Relaxed point defects in ScTeRh (F-43m)

Each is one defect in a periodic cell, named by the atoms that it adds and removes. Nearby atoms may have rearranged, and its site needn't be the most stable one. Unless it was free, the lattice is the bulk crystal's, which may come from another functional.

One interstitial H atom (HRh16Sc16Te16, charge +1), relaxed in r2SCAN:
49
Lattice="-6.2761 6.2761 -6.2761 6.2761 6.2761 -6.2761 -6.2761 -6.2761 -6.2761" pbc="T T T"
Rh -7.817 4.696 -17.247
Te -6.254 6.274 -15.683
Te -3.026 9.401 -15.576
Rh -4.691 4.696 -14.121
Sc -9.358 3.154 -12.578
Te -9.406 -0.001 -12.529
Te -6.257 3.121 -12.541
Sc -3.156 3.111 -12.544
Sc -6.26 6.254 -12.538
Te -3.124 6.256 -12.534
Sc -3.119 9.389 -12.506
Rh -7.843 -1.58 -10.968
Rh -4.692 1.545 -10.97
H 1.578 3.29 -10.971
Rh -7.826 4.673 -10.96
Rh -1.559 4.671 -10.98
Rh -4.692 7.821 -10.971
Sc -9.386 -0.023 -9.386
Te -6.257 -0.021 -9.4
Sc -3.123 -0.023 -9.4
Sc -6.227 3.114 -9.395
Te -3.13 3.12 -9.397
Sc -0.025 3.153 -9.36
Te -6.261 6.256 -9.402
Sc -3.123 6.254 -9.4
Te 0.012 6.255 -9.401
Te -3.12 9.397 -9.407
Sc 0.018 9.393 -9.401
Rh -4.699 -1.605 -7.837
Rh -7.806 1.53 -7.811
Rh -1.553 1.548 -7.832
Rh -4.691 4.697 -7.819
Rh 1.59 4.673 -7.827
Rh -1.555 7.824 -7.832
Te -6.353 -3.154 -6.355
Sc -6.252 -0.029 -6.255
Te -3.123 -0.021 -6.261
Te -6.254 3.121 -6.253
Sc -3.124 3.117 -6.26
Te 0.009 3.121 -6.255
Sc -6.269 6.253 -6.272
Sc 0.015 6.254 -6.261
Te 3.148 6.255 -6.261
Rh -4.688 -4.584 -4.693
Rh -4.692 1.541 -4.694
Sc 0.012 3.11 -3.156
Sc -3.131 -0.028 -3.13
Te -3.131 3.118 -3.132
Rh -1.575 1.53 -1.575

One interstitial H atom (HRh16Sc16Te16, atomic moments summing to 0.8 μB), loosely relaxed in r2SCAN:
49
Lattice="-6.2761 6.2761 -6.2761 6.2761 6.2761 -6.2761 -6.2761 -6.2761 -6.2761" pbc="T T T"
Rh -7.818 4.697 -17.243
Te -6.251 6.272 -15.687
Rh -7.835 1.55 -14.099
Rh -4.696 4.698 -14.12
Rh -1.501 7.79 -14.047
Te -0.118 3.109 -12.667
Sc -3.162 3.114 -12.558
Te -9.409 -0.004 -12.525
Te -6.266 3.12 -12.536
Sc -6.261 6.256 -12.541
Te -3.124 6.254 -12.531
Sc -3.107 9.391 -12.501
Rh -4.692 1.545 -10.969
Rh -7.814 4.679 -10.96
Rh -1.569 4.677 -10.98
Rh -4.691 7.822 -10.97
Sc -9.379 -0.01 -9.38
Te -6.258 -0.02 -9.397
Sc -3.121 -0.021 -9.4
Sc -6.223 3.116 -9.381
Te -3.119 3.12 -9.401
Sc 0.027 3.156 -9.405
Te 0.012 6.248 -9.398
Te -6.261 6.253 -9.406
Sc -3.121 6.256 -9.397
Te -3.124 9.396 -9.396
Sc 0.013 9.391 -9.398
Te 3.133 9.395 -9.416
Te -9.266 3.11 -9.269
Rh -4.701 -1.603 -7.848
Rh -1.548 1.55 -7.84
Rh -4.686 4.698 -7.82
Rh 1.592 4.674 -7.817
Sc -3.133 -3.12 -6.256
Te -3.122 -0.028 -6.263
Sc -3.119 3.115 -6.262
Te 0.014 3.119 -6.265
Sc -6.278 6.264 -6.28
Sc 0.013 6.255 -6.261
Te 3.147 6.255 -6.263
Sc -6.239 -0.055 -6.241
Te -6.24 3.12 -6.244
Rh -4.691 -4.66 -4.693
H -4.689 -2.824 -4.691
Rh -4.692 1.542 -4.694
Rh -1.565 4.696 -4.696
Sc -0.001 3.112 -3.161
Sc -3.147 -0.057 -3.147
Rh -1.606 1.511 -1.615

One interstitial H atom (HRh36Sc36Te36, charge -1), relaxed in r2SCAN:
109
Lattice="0 -6.2761 12.5522 12.5522 0 6.2761 -6.2761 12.5522 0" pbc="T T T"
Te -3.137 6.268 0.009
Rh 1.562 1.582 1.517
Rh -1.561 4.703 1.58
Te -0.04 -0.038 3.107
Te 3.17 3.175 3.103
Sc -3.134 6.277 3.142
Te -0.007 6.263 3.133
Te -3.142 9.423 3.137
Sc -0.011 9.418 3.142
Te -0.022 12.545 3.134
Sc 0.094 3.049 3.226
Sc 3.013 0.128 3.264
H 1.625 1.52 4.65
Rh 1.559 -1.621 4.721
Rh -1.609 1.571 4.71
Rh 4.762 1.581 4.715
Rh 1.573 4.755 4.705
Rh -1.571 7.847 4.71
Rh 4.708 7.85 4.704
Rh 1.567 10.982 4.705
Sc 0.085 0.082 6.195
Sc 3.056 3.049 6.187
Te 3.164 -0.038 6.313
Sc 6.291 0.004 6.278
Te 9.408 -0.008 6.271
Te 6.27 3.142 6.281
Sc 9.417 3.14 6.283
Te -0.027 3.158 6.301
Te -3.146 6.271 6.28
Sc 0.001 6.287 6.277
Te 3.14 6.259 6.277
Sc 6.275 6.273 6.277
Sc -3.14 9.399 6.281
Te -0.002 9.407 6.278
Sc 3.133 9.405 6.272
Te 6.269 9.405 6.276
Rh 7.848 1.573 7.848
Rh 4.701 4.702 7.839
Rh 1.569 7.843 7.85
Rh 7.843 7.842 7.848
Rh 4.693 10.971 7.835
Rh 4.719 -1.579 7.862
Rh 1.569 1.57 7.889
Rh -1.578 4.718 7.86
Rh -4.711 7.845 7.855
Sc 0 -3.13 9.417
Te 3.135 -3.146 9.417
Te -0.008 -0.004 9.406
Sc 3.14 0.003 9.431
Te 6.276 -0.006 9.415
Sc 9.403 0.001 9.417
Te -3.143 3.138 9.421
Sc 0.001 3.138 9.434
Te 3.139 3.138 9.401
Sc 6.278 3.139 9.41
Te 9.422 3.139 9.412
Sc -3.142 6.279 9.43
Te -0.005 6.271 9.42
Sc 3.138 6.269 9.412
Te 6.267 6.263 9.408
Sc 0.007 9.408 9.424
Te 3.134 9.403 9.412
Sc 6.275 9.397 9.419
Rh 1.568 -1.562 10.985
Rh 7.851 -1.569 10.987
Rh -1.573 1.574 10.994
Rh 4.713 1.577 10.985
Rh -4.712 4.708 10.988
Rh 1.567 4.709 10.991
Rh 7.841 4.715 10.985
Rh -1.566 7.846 10.991
Rh 4.706 7.84 10.986
Sc 3.138 -3.135 12.54
Te 3.136 0.002 12.549
Sc 3.136 3.142 12.55
Te -0.013 -3.135 12.557
Te 6.278 -3.138 12.552
Sc 9.422 -3.134 12.554
Te 12.541 -3.138 12.561
Sc -0.001 0 12.557
Sc 6.288 0.009 12.55
Te 9.421 -0.005 12.557
Sc -3.142 3.142 12.567
Te -0.015 3.143 12.562
Te 6.272 3.138 12.55
Sc 9.404 3.141 12.555
Te -3.142 6.268 12.569
Sc -0.007 6.278 12.566
Te 3.131 6.272 12.552
Sc 6.275 6.28 12.554
Rh 7.849 -4.702 14.123
Rh 10.992 -1.555 14.116
Rh 4.723 -1.549 14.109
Rh 1.564 1.579 14.116
Rh 7.847 1.578 14.126
Rh -1.584 4.719 14.136
Rh 4.705 4.712 14.123
Sc 6.297 -3.133 15.695
Te 9.417 -3.133 15.685
Sc 3.138 0.019 15.688
Te 6.279 0 15.688
Sc 9.423 0.007 15.693
Te 3.13 3.136 15.685
Sc 6.277 3.141 15.693
Sc 3.131 6.28 15.691
Te 6.267 6.273 15.69
Rh 10.975 -4.701 17.256
Rh 7.853 -1.559 17.262
Sc 12.55 -6.272 18.817
